Relaxed point defects in Sc4Hf3O12 (P-1)

Each is one defect in a periodic cell, named by the atoms that it adds and removes. Nearby atoms may have rearranged, and its site needn't be the most stable one. Unless it was free, the lattice is the bulk crystal's, which may come from another functional.

One interstitial F atom (FHf18O72Sc24, charge +1), loosely relaxed in r2SCAN:
115
Lattice="-7.1892 6.068 -0.0024 1.984 2.3596 -11.8184 -4.0895 -12.127 0.0025" pbc="T T T"
O -3.873 -2.702 -11.393
O -7.9 -1.398 -11.418
O -1.703 -1.223 -11.377
O -2.799 4.827 -11.362
O -4.992 3.354 -11.346
Sc -0.857 4.065 -11.252
Sc -5.791 -1.91 -11.19
Sc 0.337 -1.796 -11.162
O -0.855 1.643 -10.757
Hf -3.848 -4.65 -10.705
O -5.89 -4.378 -10.748
Hf -4.941 1.299 -10.658
Hf 1.25 1.345 -10.685
O -7.009 1.53 -10.731
O -3.075 -8.639 -10.56
O -4.524 -0.544 -9.915
O -5.567 5.58 -9.92
F -3.123 -6.352 -9.772
Sc -2.736 -1.679 -9.666
Sc -3.834 4.354 -9.651
O -8.527 -3.93 -9.453
Sc -8.557 -1.784 -9.531
O -3.493 2.265 -9.463
O -2.462 -3.768 -9.433
O -6.47 -2.244 -9.175
O -0.253 -2.219 -9.179
O -1.285 3.891 -9.184
Hf -0.535 -4.192 -8.853
Hf -6.659 -4.297 -8.829
Hf -1.573 1.884 -8.848
O -1.89 -0.158 -8.457
O -5.735 1.394 -8.451
O -7.038 -6.268 -8.434
O -4.682 -4.801 -8.439
O -7.907 -0.168 -8.38
O 0.396 1.377 -8.4
Sc -4.443 -6.863 -7.961
Sc -5.544 -0.706 -8.037
Sc -6.569 5.354 -8.028
O -2.626 -7.972 -7.789
O -3.747 -1.916 -7.773
O -4.793 4.165 -7.755
Sc -9.587 -3.808 -6.986
Sc -3.432 -3.801 -7.011
Sc -4.476 2.273 -7.009
O -7.44 -4.054 -6.936
O -1.325 -4.069 -6.939
O -2.346 2.038 -6.949
Hf -2.548 -0.589 -6.562
Hf -7.665 -6.669 -6.53
Hf -8.659 -0.571 -6.51
O -5.598 -7.361 -6.356
O -4.405 0.227 -6.379
O -3.346 -5.868 -6.31
O -6.631 -1.288 -6.341
O -0.508 -1.255 -6.348
O -5.416 6.293 -6.317
O -4.901 -3.867 -5.458
O -5.969 2.215 -5.495
O -3.878 -9.921 -5.434
O -8.801 -2.354 -5.416
O -2.666 -2.35 -5.428
O -3.684 3.705 -5.399
Hf -6.753 -3.053 -5.232
Hf -0.625 -3.049 -5.247
Hf -1.662 2.98 -5.214
O -6.943 -5.637 -4.868
O -1.889 0.483 -4.885
Sc -4.822 -5.913 -4.762
Sc -5.86 0.165 -4.795
O -7.999 0.451 -4.845
Sc 0.253 0.157 -4.747
O -4.552 -7.802 -4.002
O -5.565 -1.724 -4.01
O -6.597 4.327 -4.036
Sc -2.763 -8.926 -3.758
Sc -3.795 -2.883 -3.744
Sc -4.845 3.17 -3.746
O -4.538 1.102 -3.521
O -9.663 -4.982 -3.364
O -3.541 -4.98 -3.363
O -7.376 -3.477 -3.327
O -1.255 -3.456 -3.336
O -2.249 2.59 -3.277
Hf -7.664 -5.502 -2.957
Hf -2.639 0.584 -2.964
Hf -1.579 -5.474 -2.928
O -7.962 -7.502 -2.564
O -9.028 -1.4 -2.594
O -2.862 -1.408 -2.606
O -0.636 0.16 -2.518
O -5.764 -5.9 -2.369
O -6.828 0.187 -2.387
Sc -5.534 -8.012 -2.071
Sc -6.583 -1.934 -2.106
Sc -0.436 -1.926 -2.131
O -3.749 -9.177 -1.89
O -4.813 -3.112 -1.87
O -5.868 2.941 -1.873
Hf -10.441 -4.988 -1.315
O -8.416 -5.273 -1.086
Hf -4.367 -4.944 -1.123
O -3.556 0.749 -1.105
Hf -5.571 1.102 -1.063
O -2.327 -5.227 -1.037
Sc -8.638 -7.832 -0.603
Sc -9.686 -1.832 -0.62
Sc -3.556 -1.736 -0.635
O -4.38 -6.998 -0.42
O -7.652 -2.435 -0.412
O -1.468 -2.348 -0.413
O -5.491 -0.957 -0.398
O -6.419 5.181 -0.427
O -6.542 -8.506 -0.274
O -1.016 0.9 -0.192

One interstitial F atom (FHf18O72Sc24, charge +3), loosely relaxed in r2SCAN:
115
Lattice="-7.1892 6.068 -0.0024 1.984 2.3596 -11.8184 -4.0895 -12.127 0.0025" pbc="T T T"
O -3.834 -2.72 -11.393
O -1.627 -1.285 -11.393
O -4.872 3.319 -11.381
O -2.712 4.78 -11.378
O -2.897 -8.775 -11.227
Sc 0.426 -1.909 -11.161
O -7.764 -1.263 -11.216
Sc -0.701 4.184 -11.139
Sc -5.65 -1.843 -11.018
O -5.917 -4.35 -10.803
Hf -3.853 -4.752 -10.686
Hf -4.849 1.295 -10.684
O -6.895 1.594 -10.732
O -0.787 1.589 -10.74
Hf 1.258 1.262 -10.575
O -3.485 -6.599 -9.905
O -4.442 -0.548 -9.903
O -5.459 5.488 -9.91
Sc -2.643 -1.755 -9.667
Sc -3.691 4.282 -9.647
Sc -1.762 -7.751 -9.532
O -2.429 -3.86 -9.465
O -3.474 2.19 -9.43
O -8.629 -3.797 -9.321
O -0.258 -2.265 -9.206
O -1.338 3.803 -9.187
O -6.315 -2.261 -9.099
Hf -6.668 -4.228 -8.852
Hf -7.699 1.805 -8.86
Hf -1.562 1.792 -8.844
O -1.897 -0.207 -8.467
O -6.94 -6.271 -8.448
O -4.706 -4.727 -8.444
O -8.028 -0.212 -8.437
O -5.739 1.322 -8.382
O 0.423 1.281 -8.443
Sc -4.528 -6.815 -8.05
Sc -6.478 5.242 -8.093
Sc -5.468 -0.752 -8.005
O -3.694 -1.943 -7.768
O -4.694 4.102 -7.768
O -2.727 -7.973 -7.721
Sc -9.534 -3.818 -7.065
O -1.319 -4.143 -6.958
Sc -3.444 -3.828 -7.016
Sc -4.446 2.215 -6.985
O -7.406 -4.084 -6.914
O -2.304 1.956 -6.922
Hf -7.605 -6.724 -6.567
Hf -2.537 -0.646 -6.572
O -0.492 -1.361 -6.45
Hf -8.684 -0.557 -6.535
O -5.376 6.242 -6.422
O -5.577 -7.402 -6.343
O -3.363 -5.853 -6.332
O -6.637 -1.248 -6.327
O -4.368 0.182 -6.312
O -3.834 -9.977 -5.467
O -5.938 2.181 -5.453
O -4.902 -3.886 -5.42
O -2.636 -2.405 -5.419
O -8.789 -2.343 -5.42
O -3.664 3.661 -5.388
Hf -6.747 -3.025 -5.254
Hf -0.647 -3.167 -5.249
Hf -1.604 2.967 -5.24
Sc 0.238 0.031 -5.094
O -1.822 0.384 -4.856
O -7.999 0.49 -4.854
Sc -4.75 -5.937 -4.799
O -6.919 -5.732 -4.848
Sc -5.875 0.135 -4.784
O -6.697 4.296 -4.095
O -4.463 -7.831 -3.987
O -5.546 -1.754 -3.997
Sc -2.723 -8.919 -3.764
Sc -4.904 3.217 -3.776
Sc -3.751 -2.926 -3.734
O -9.72 -5.185 -3.576
O -3.517 -5.03 -3.352
O -7.463 -3.524 -3.361
O -4.555 1.091 -3.423
O -1.275 -3.503 -3.305
O -2.19 2.574 -3.288
Hf -7.514 -5.551 -3.001
Hf -2.705 0.615 -3.007
Hf -8.736 0.546 -2.919
O -8.111 -7.412 -2.56
O -9.008 -1.437 -2.6
O -2.738 -1.39 -2.575
O -10.297 -5.957 -2.514
O -6.789 0.149 -2.387
O -0.5 0.224 -2.353
O -5.744 -5.954 -2.324
Sc -5.404 -8.078 -2.05
Sc -6.518 -1.964 -2.098
Sc -7.648 4.029 -2.141
O -4.758 -3.151 -1.875
O -5.879 2.921 -1.869
O -3.651 -9.315 -1.831
F -8.426 -5.049 -1.106
Hf -4.325 -4.98 -1.084
O -3.342 0.812 -1.076
Hf -5.432 1.065 -1.094
O -2.289 -5.33 -1.021
Hf -10.588 -4.878 -0.681
Sc -8.658 -7.929 -0.583
Sc -9.585 -1.753 -0.602
Sc -3.461 -1.79 -0.611
O -6.575 -8.47 -0.412
O -4.332 -7.063 -0.415
O -7.57 -2.431 -0.401
O -1.39 -2.403 -0.381
O -5.377 -0.964 -0.438
O -6.373 5.201 -0.244

One interstitial F atom (FHf18O72Sc24, atomic moments summing to 0.9 μB), loosely relaxed in r2SCAN:
115
Lattice="-7.1892 6.068 -0.0024 1.984 2.3596 -11.8184 -4.0895 -12.127 0.0025" pbc="T T T"
O -3.874 -2.698 -11.387
O -7.927 -1.417 -11.422
O -1.71 -1.208 -11.366
O -2.78 4.819 -11.37
O -5.006 3.364 -11.319
Sc -0.764 3.994 -11.269
Sc -5.816 -1.932 -11.191
Sc 0.345 -1.725 -11.148
Hf 1.263 1.448 -10.759
Hf -3.849 -4.648 -10.702
O -5.889 -4.371 -10.748
O -7.025 1.505 -10.734
O -0.883 1.624 -10.749
Hf -4.958 1.298 -10.644
O -3.156 -8.685 -10.283
O -4.543 -0.542 -9.911
O -5.579 5.634 -9.931
F -3.058 -6.315 -9.775
Sc -2.763 -1.662 -9.665
Sc -3.807 4.374 -9.651
O -8.508 -3.966 -9.462
Sc -8.619 -1.809 -9.536
O -2.474 -3.745 -9.414
O -3.518 2.262 -9.442
O -6.474 -2.248 -9.174
O -0.234 -2.22 -9.174
O -1.357 3.903 -9.182
Hf -0.545 -4.192 -8.862
Hf -6.658 -4.286 -8.817
Hf -1.575 1.888 -8.845
O -4.673 -4.82 -8.455
O -1.921 -0.155 -8.459
O -5.751 1.394 -8.453
O -7.036 -6.255 -8.414
O -7.91 -0.173 -8.374
O 0.353 1.389 -8.304
Sc -4.448 -6.885 -7.972
Sc -5.567 -0.707 -8.041
Sc -6.549 5.374 -8.042
O -3.763 -1.916 -7.768
O -4.788 4.17 -7.758
O -2.629 -7.964 -7.736
Sc -9.59 -3.813 -6.96
Sc -3.429 -3.799 -7.025
Sc -4.473 2.27 -7.032
O -1.324 -4.068 -6.944
O -7.43 -4.033 -6.929
O -2.355 2.04 -6.948
Hf -2.552 -0.577 -6.554
Hf -7.656 -6.678 -6.521
Hf -8.654 -0.568 -6.507
O -5.585 -7.376 -6.358
O -4.411 0.228 -6.395
O -3.344 -5.856 -6.31
O -6.627 -1.283 -6.332
O -0.508 -1.242 -6.35
O -5.394 6.292 -6.31
O -4.899 -3.862 -5.461
O -5.964 2.196 -5.515
O -3.872 -9.922 -5.414
O -8.79 -2.344 -5.388
O -2.658 -2.347 -5.434
O -3.674 3.695 -5.395
Hf -0.61 -3.049 -5.261
Hf -6.746 -3.042 -5.224
Hf -1.663 2.954 -5.204
O -6.935 -5.65 -4.86
O -1.91 0.522 -4.89
Sc -4.816 -5.911 -4.771
Sc -5.839 0.17 -4.794
O -7.993 0.454 -4.84
Sc 0.25 0.143 -4.744
O -6.553 4.289 -4.072
O -4.558 -7.794 -4
O -5.554 -1.721 -4.004
Sc -2.769 -8.918 -3.755
Sc -3.782 -2.877 -3.749
Sc -4.822 3.15 -3.747
O -4.486 1.093 -3.552
O -9.639 -4.958 -3.378
O -3.536 -4.981 -3.366
O -1.253 -3.453 -3.353
O -7.348 -3.477 -3.314
O -2.233 2.592 -3.252
Hf -7.664 -5.497 -2.942
Hf -1.575 -5.472 -2.92
Hf -2.597 0.592 -2.915
O -0.557 0.094 -2.702
O -7.944 -7.51 -2.557
O -9.032 -1.393 -2.58
O -2.848 -1.4 -2.617
O -6.819 0.193 -2.387
O -5.763 -5.885 -2.346
Sc -7.607 4.123 -2.162
Sc -5.533 -7.992 -2.063
Sc -6.579 -1.932 -2.092
O -3.756 -9.173 -1.898
O -4.8 -3.1 -1.869
O -5.864 2.924 -1.884
Hf -10.498 -5.002 -1.341
O -8.437 -5.281 -1.086
Hf -4.357 -4.93 -1.11
O -3.609 0.696 -1.106
O -2.311 -5.171 -1.036
Hf -5.59 1.105 -1.026
Sc -8.622 -7.846 -0.593
Sc -9.695 -1.872 -0.609
Sc -3.563 -1.712 -0.643
O -1.113 0.796 -0.484
O -6.407 5.171 -0.457
O -4.362 -6.982 -0.415
O -7.663 -2.456 -0.414
O -1.478 -2.32 -0.447
O -5.523 -0.966 -0.38
O -6.525 -8.501 -0.264

One interstitial F atom (FHf18O72Sc24, charge +2, atomic moments summing to 0.9 μB), loosely relaxed in r2SCAN:
115
Lattice="-7.1892 6.068 -0.0024 1.984 2.3596 -11.8184 -4.0895 -12.127 0.0025" pbc="T T T"
O -2.843 -8.775 -11.401
O -3.873 -2.719 -11.447
O -7.811 -1.285 -11.41
O -1.673 -1.286 -11.412
O -2.72 4.85 -11.369
O -4.899 3.357 -11.345
Sc -5.749 -1.865 -11.21
Sc 0.376 -1.905 -11.197
Sc -0.655 4.219 -11.191
Hf -3.826 -4.746 -10.777
O -5.906 -4.471 -10.81
O -6.949 1.604 -10.782
O -0.772 1.585 -10.768
Hf -4.902 1.306 -10.681
Hf 1.277 1.319 -10.71
O -3.477 -6.576 -9.966
O -4.454 -0.536 -9.957
O -5.497 5.555 -9.909
Sc -1.718 -7.773 -9.736
Sc -2.728 -1.746 -9.722
Sc -3.753 4.353 -9.677
O -2.448 -3.844 -9.504
O -8.624 -3.807 -9.394
O -3.515 2.236 -9.397
O -6.352 -2.269 -9.223
O -0.23 -2.281 -9.219
O -1.3 3.816 -9.22
Hf -6.646 -4.25 -9.006
Hf -7.733 1.796 -8.907
Hf -1.57 1.823 -8.91
O -8.037 -0.209 -8.508
O -1.79 -0.238 -8.531
O -5.76 1.301 -8.462
O -6.904 -6.231 -8.389
O -4.723 -4.67 -8.427
O 0.391 1.363 -8.406
Sc -6.631 5.288 -8.152
Sc -4.53 -6.766 -8.097
Sc -5.48 -0.779 -8.083
O -2.726 -7.885 -7.821
O -3.675 -1.891 -7.799
O -4.744 4.141 -7.742
Sc -9.718 -3.613 -7.089
Sc -4.453 2.19 -7.09
O -1.312 -4.122 -6.971
F -7.363 -3.816 -7.03
Sc -3.444 -3.781 -7.02
O -2.287 1.824 -6.974
O -5.081 6.478 -6.698
Hf -8.676 -0.512 -6.582
Hf -2.481 -0.534 -6.607
Hf -7.451 -6.939 -6.528
O -5.531 -7.546 -6.405
O -6.634 -1.224 -6.378
O -4.376 0.2 -6.377
O -3.378 -5.834 -6.344
O -0.437 -1.216 -6.34
O -3.799 -10.074 -5.472
O -4.91 -3.836 -5.452
O -8.791 -2.355 -5.5
O -2.628 -2.33 -5.459
O -5.953 2.217 -5.516
O -5.253 5.759 -5.532
O -3.593 3.469 -5.43
Hf -0.637 -3.07 -5.271
Hf -6.697 -2.939 -5.188
Hf -1.602 2.813 -5.214
O -6.926 -5.631 -4.991
O -7.982 0.462 -4.87
Sc -4.787 -5.931 -4.764
Sc -5.841 0.19 -4.846
O -1.914 0.492 -4.831
Sc 0.107 0.137 -4.461
O -4.491 -7.867 -4.078
O -5.558 -1.697 -4.024
O -6.66 4.271 -3.995
Sc -2.689 -8.958 -3.768
Sc -4.874 3.134 -3.783
Sc -3.715 -2.905 -3.748
O -3.526 -5.008 -3.393
O -7.399 -3.461 -3.366
O -1.309 -3.46 -3.361
O -4.576 1.077 -3.42
O -9.693 -4.971 -3.316
O -2.192 2.554 -3.27
Hf -7.692 -5.5 -2.988
Hf -8.73 0.578 -2.949
Hf -2.671 0.584 -2.891
O -8.04 -7.475 -2.723
O -8.998 -1.413 -2.642
O -2.864 -1.417 -2.579
O -5.773 -5.914 -2.457
O -0.658 0.146 -2.424
O -6.83 0.196 -2.324
Sc -5.457 -8.023 -2.151
Sc -6.543 -1.909 -2.101
Sc -7.62 4.088 -2.096
O -3.72 -9.192 -1.885
O -4.8 -3.128 -1.905
O -5.839 2.927 -1.877
Hf -4.38 -4.972 -1.162
O -8.444 -5.298 -1.091
O -2.33 -5.278 -1.071
Hf -10.502 -4.97 -1.128
Hf -5.455 1.104 -1.058
O -3.407 0.808 -1.027
Sc -8.624 -7.845 -0.711
Sc -9.643 -1.782 -0.664
Sc -3.519 -1.809 -0.619
O -6.574 -8.452 -0.484
O -4.361 -7.013 -0.472
O -7.604 -2.396 -0.435
O -1.441 -2.427 -0.402
O -5.409 -0.952 -0.404
O -6.434 5.128 -0.435

One interstitial F atom (FHf36O144Sc48, charge -1), loosely relaxed in r2SCAN:
229
Lattice="-0.9508 -8.4246 11.82 8.2224 -12.133 0.004 9.2947 3.6995 11.8183" pbc="T T T"
O 2.488 -3.611 0.428
O 7.476 -11.158 0.46
O 4.405 -6.839 1.056
O 6.844 -8.97 1.875
Sc 8.657 -10.177 2.135
O 8.917 -12.293 2.44
O 3.904 -4.618 2.604
Hf 3.631 -6.612 2.942
Hf 2.662 -0.464 3.054
O 2.33 -2.518 3.345
O 5.598 -7.091 3.397
Sc 4.812 -3.14 3.75
Sc 5.845 -9.194 3.756
O 7.605 -10.363 4.046
O 6.593 -4.28 4.043
F 3.704 0.742 4.564
Sc 7.9 -12.266 4.801
Sc 6.859 -6.169 4.807
O 2.874 -6.484 4.866
O 8.991 -6.443 4.861
O 9.951 -12.701 4.984
Hf 8.778 -8.97 5.249
Hf 1.638 -2.924 5.251
O 4.696 -9.723 5.441
O 3.678 -3.694 5.423
O 7.948 -14.347 5.487
O 10.781 -9.518 5.478
O 6.919 -8.209 5.486
O 5.907 -2.156 5.504
O 6.439 -12.302 6.357
O 8.719 -10.768 6.36
O 5.394 -6.237 6.36
O 1.5 -4.772 6.368
O 7.654 -4.729 6.397
Hf 10.773 -11.39 6.485
Hf 4.576 -11.489 6.568
Hf 9.674 -5.455 6.582
Hf 3.525 -5.434 6.564
O 4.365 -0.262 6.593
Sc 6.512 -14.355 7.04
Sc 5.468 -8.277 7.044
Sc 11.614 -8.238 7.026
O 3.335 -8.011 6.954
O 9.451 -7.899 6.96
O 2.324 -2.142 7.017
Sc 4.439 -2.26 7.099
O 6.806 -16.248 7.774
O 5.79 -10.17 7.781
O 11.943 -10.14 7.754
O 4.742 -4.146 7.809
Sc 7.586 -11.339 8.041
Sc 0.374 -5.271 8.053
Sc 6.519 -5.28 8.073
Sc 5.497 0.752 8.106
O 7.821 -13.43 8.419
O 10.121 -11.913 8.384
O 0.616 -7.372 8.417
O 6.773 -7.368 8.44
O 12.938 -7.353 8.418
O 3.962 -11.899 8.48
O 2.89 -5.838 8.489
O 9.055 -5.818 8.513
O 5.753 -1.353 8.523
O 8 0.226 8.486
Hf 9.79 -13.923 8.868
Hf 2.582 -7.863 8.87
Hf 8.742 -7.845 8.888
Hf 7.724 -1.801 8.903
O 9.481 -15.918 9.215
O 2.293 -9.851 9.199
O 8.497 -9.853 9.187
O 14.615 -9.853 9.229
O 7.433 -3.786 9.21
O 5.559 -14.327 9.426
O 4.516 -8.26 9.429
O 10.685 -8.259 9.425
O 3.485 -2.208 9.478
O 9.66 -2.198 9.454
Sc 5.823 -16.437 9.685
Sc 4.804 -10.361 9.698
Sc 10.929 -10.381 9.66
Sc 3.749 -4.315 9.708
Sc 9.924 -4.298 9.702
O 7.555 -17.641 9.918
O 6.562 -11.567 9.921
O 11.669 -5.503 9.938
O 12.677 -11.58 9.951
O 5.504 -5.504 9.95
Hf 6.955 -13.406 10.693
Hf 5.915 -7.353 10.705
Hf -0.253 -7.334 10.707
Hf 12.08 -7.345 10.701
Hf 4.905 -1.293 10.716
Hf 11.048 -1.267 10.714
O 9.003 -13.704 10.763
O 1.799 -7.662 10.76
O 7.977 -7.655 10.776
O 14.129 -7.637 10.763
O 6.967 -1.581 10.796
Sc 8.864 -16.281 11.176
Sc 1.682 -10.186 11.203
Sc 7.845 -10.221 11.176
Sc 13.996 -10.224 11.201
Sc 6.815 -4.155 11.185
Sc 12.966 -4.166 11.175
O 6.969 -15.453 11.379
O 9.909 -10.856 11.369
O 3.727 -10.806 11.392
O 5.943 -9.395 11.353
O 12.095 -9.383 11.382
O 2.708 -4.774 11.406
O 8.878 -4.764 11.396
O 4.915 -3.325 11.418
O 11.075 -3.314 11.398
O 7.834 1.291 11.408
O 8.682 -18.107 12.205
O 5.481 -13.518 12.214
O 7.684 -12.056 12.245
O 4.444 -7.448 12.224
O 10.61 -7.447 12.24
O 6.675 -5.986 12.23
O 11.645 -13.529 12.274
O 13.837 -12.062 12.261
O 12.806 -5.997 12.252
O 9.585 -1.371 12.252
Sc 3.597 -12.662 12.448
Sc 2.532 -6.613 12.438
Sc 9.741 -12.686 12.461
Sc 8.721 -6.601 12.458
Sc 14.867 -6.612 12.471
Sc 7.686 -0.531 12.476
Hf 5.506 -15.555 12.925
O 9.607 -15.254 12.884
Hf 10.632 -9.5 12.922
O 2.401 -9.151 12.939
O 8.593 -9.22 12.886
O 14.736 -9.194 12.893
Hf 9.606 -3.41 12.942
O 7.552 -3.122 12.887
Hf 11.657 -15.575 12.965
Hf 4.462 -9.493 12.954
Hf 16.8 -9.486 12.97
O 4.896 -11.364 13.661
O 11.031 -11.333 13.703
O 3.871 -5.289 13.721
O 10.012 -5.256 13.707
O 8.99 0.803 13.716
Sc 6.637 -12.526 13.939
Sc 5.665 -6.469 13.928
Sc 11.759 -6.47 13.948
Sc 12.781 -12.535 13.954
Sc 10.764 -0.371 13.96
O 5.943 -8.569 14.057
O 6.9 -14.619 14.164
O 13.053 -14.648 14.23
O 12.021 -8.578 14.184
O 11.007 -2.492 14.186
O 1.771 -6.871 14.336
O 9.111 -13.043 14.443
O 8.102 -6.985 14.436
O 14.22 -6.987 14.446
O 7.044 -0.904 14.446
Hf 8.82 -15.039 14.766
Hf 7.793 -8.975 14.771
Hf 13.945 -8.979 14.773
Hf 6.785 -2.897 14.768
O 8.376 -17.009 15.146
O 3.723 -9.522 15.118
O 6.545 -4.909 15.141
O 10.782 -15.593 15.218
O 7.475 -10.994 15.168
O 13.604 -10.994 15.169
O 9.765 -9.472 15.238
O 15.914 -9.482 15.225
O 12.604 -4.933 15.153
O 8.759 -3.369 15.215
Sc 11.123 -17.711 15.601
Sc 10.007 -11.559 15.591
Sc 16.188 -11.57 15.6
Sc 8.978 -5.477 15.573
O 4.815 -6.637 15.813
O 9.769 -0.576 15.847
O 11.785 -12.741 15.859
O 10.768 -6.659 15.856
Sc 12.087 -14.647 16.588
Sc 11.05 -8.55 16.62
Sc 10.04 -2.471 16.622
O 14.229 -14.933 16.696
O 6.98 -8.835 16.682
O 13.189 -8.807 16.689
Sc 4.79 -8.524 16.717
Hf 5.862 -5.309 17.05
Hf 6.827 -11.367 17.079
Hf 12.99 -11.42 17.077
Hf 11.962 -5.33 17.066
O 15.013 -12.121 17.25
O 12.193 -16.694 17.28
O 8.859 -12.083 17.27
O 11.137 -10.6 17.302
O 7.849 -6.052 17.258
O 10.099 -4.531 17.289
O 10.603 -14.656 18.145
O 12.869 -13.194 18.194
O 9.557 -8.605 18.159
O 5.649 -7.104 18.219
O 11.829 -7.103 18.209
O 8.538 -2.546 18.158
Hf 14.904 -13.883 18.387
Hf 7.686 -7.824 18.384
Sc 9.654 -10.65 18.846
O 13.671 -10.385 18.763
O 7.515 -10.347 18.784
O 6.509 -4.316 18.787
Sc 8.63 -4.589 18.851
O 9.943 -12.544 19.601
O 8.892 -6.486 19.607
Sc 11.73 -13.696 19.87
Sc 10.675 -7.63 19.879
O 10.953 -9.718 20.227
O 14.269 -14.271 20.297
Hf 13.946 -16.293 20.694
Hf 12.918 -10.215 20.684
O 12.63 -12.207 21.009
O 7.646 -4.563 21.281
Sc 7.912 -6.665 21.523
O 9.668 -7.86 21.764
O 12.148 -9.991 22.569
O 14.067 -13.209 23.195
O 9.071 -5.678 23.229

One interstitial Ag atom (AgHf18O72Sc24, charge +1), loosely relaxed in r2SCAN:
115
Lattice="-7.1892 6.068 -0.0024 1.984 2.3596 -11.8184 -4.0895 -12.127 0.0025" pbc="T T T"
O -2.839 -8.783 -11.364
O -3.865 -2.731 -11.362
O -7.824 -1.284 -11.377
O -1.674 -1.254 -11.434
O -4.914 3.35 -11.413
O -2.715 4.784 -11.384
Sc -5.77 -1.896 -11.181
Sc 0.395 -1.841 -11.217
Sc -0.662 4.159 -11.172
Hf -4.859 1.322 -10.751
O -6.921 1.575 -10.792
O -0.785 1.635 -10.77
Hf -3.879 -4.791 -10.713
O -5.925 -4.49 -10.738
Hf 1.262 1.307 -10.687
O -3.435 -6.609 -9.912
O -4.507 -0.509 -9.902
O -5.498 5.533 -9.937
Sc -1.7 -7.8 -9.695
Sc -2.709 -1.684 -9.746
Sc -3.758 4.326 -9.688
O -3.449 2.233 -9.516
O -2.441 -3.902 -9.419
O -8.605 -3.833 -9.434
O -0.27 -2.21 -9.255
O -6.389 -2.257 -9.188
O -1.279 3.832 -9.178
Hf -6.696 -4.251 -8.859
Hf -1.56 1.84 -8.887
Hf -7.656 1.895 -8.95
O -4.704 -4.758 -8.455
O -7.957 -0.174 -8.503
O -1.826 -0.158 -8.519
O -5.719 1.483 -8.476
O -7.001 -6.265 -8.446
O 0.426 1.342 -8.442
Sc -5.794 -0.536 -8.205
Sc -6.526 5.315 -8.073
Sc -4.478 -6.839 -8.036
O -3.394 -1.991 -7.856
O -2.656 -7.979 -7.757
O -4.742 4.131 -7.771
Sc -3.132 -3.968 -7.363
O -1.14 -4.117 -6.991
Sc -9.59 -3.826 -7.036
O -2.329 1.945 -6.951
Sc -4.464 2.245 -6.96
O -7.451 -4.085 -6.926
Hf -7.656 -6.686 -6.558
Ag -4.998 -2.399 -6.572
Hf -2.461 -0.544 -6.611
Hf -8.671 -0.627 -6.535
O -3.331 -5.828 -6.365
O -0.475 -1.298 -6.395
O -6.707 -1.132 -6.402
O -4.388 0.167 -6.419
O -5.416 6.265 -6.36
O -5.616 -7.346 -6.327
O -3.869 -9.947 -5.477
O -8.803 -2.393 -5.378
O -2.639 -2.379 -5.436
O -5.948 2.171 -5.44
O -3.681 3.673 -5.423
O -5.002 -3.999 -5.174
Hf -0.642 -3.07 -5.239
Hf -1.646 2.954 -5.232
Hf -6.945 -3.322 -5.032
O -1.821 0.443 -4.871
O -8.052 0.455 -4.851
O -7.059 -5.58 -4.833
Sc -5.927 0.133 -4.758
Sc 0.303 0.132 -4.807
Sc -4.824 -5.969 -4.748
O -5.728 -1.815 -4.059
O -4.54 -7.86 -4.007
O -6.634 4.299 -4.041
Sc -4.854 3.12 -3.757
Sc -2.791 -9.006 -3.71
Sc -3.731 -2.997 -3.728
O -9.726 -5.052 -3.368
O -4.577 1.04 -3.402
O -3.541 -5.084 -3.314
O -1.32 -3.474 -3.329
O -2.279 2.571 -3.333
O -7.521 -3.543 -3.15
Hf -7.771 -5.584 -2.868
Hf -8.752 0.549 -2.916
Hf -2.607 0.556 -2.949
O -8.026 -7.553 -2.592
O -9.064 -1.43 -2.607
O -2.921 -1.423 -2.63
O -5.819 -5.942 -2.363
O -6.816 0.157 -2.391
O -0.701 0.143 -2.332
Sc -5.527 -8.039 -2.104
Sc -6.543 -1.954 -2.111
Sc -7.606 4.121 -2.128
O -4.805 -3.158 -1.899
O -5.874 2.907 -1.885
O -3.782 -9.231 -1.85
Hf -10.571 -5.008 -1.09
Hf -4.38 -5.003 -1.133
O -3.374 0.8 -1.068
Hf -5.424 1.086 -1.128
O -8.523 -5.35 -1.008
O -2.327 -5.278 -1.035
Sc -3.501 -1.784 -0.653
Sc -8.654 -7.877 -0.607
Sc -9.664 -1.824 -0.639
O -5.405 -0.961 -0.458
O -6.575 -8.484 -0.404
O -4.37 -7.03 -0.419
O -7.593 -2.434 -0.423
O -1.458 -2.388 -0.427
O -6.454 5.088 -0.411
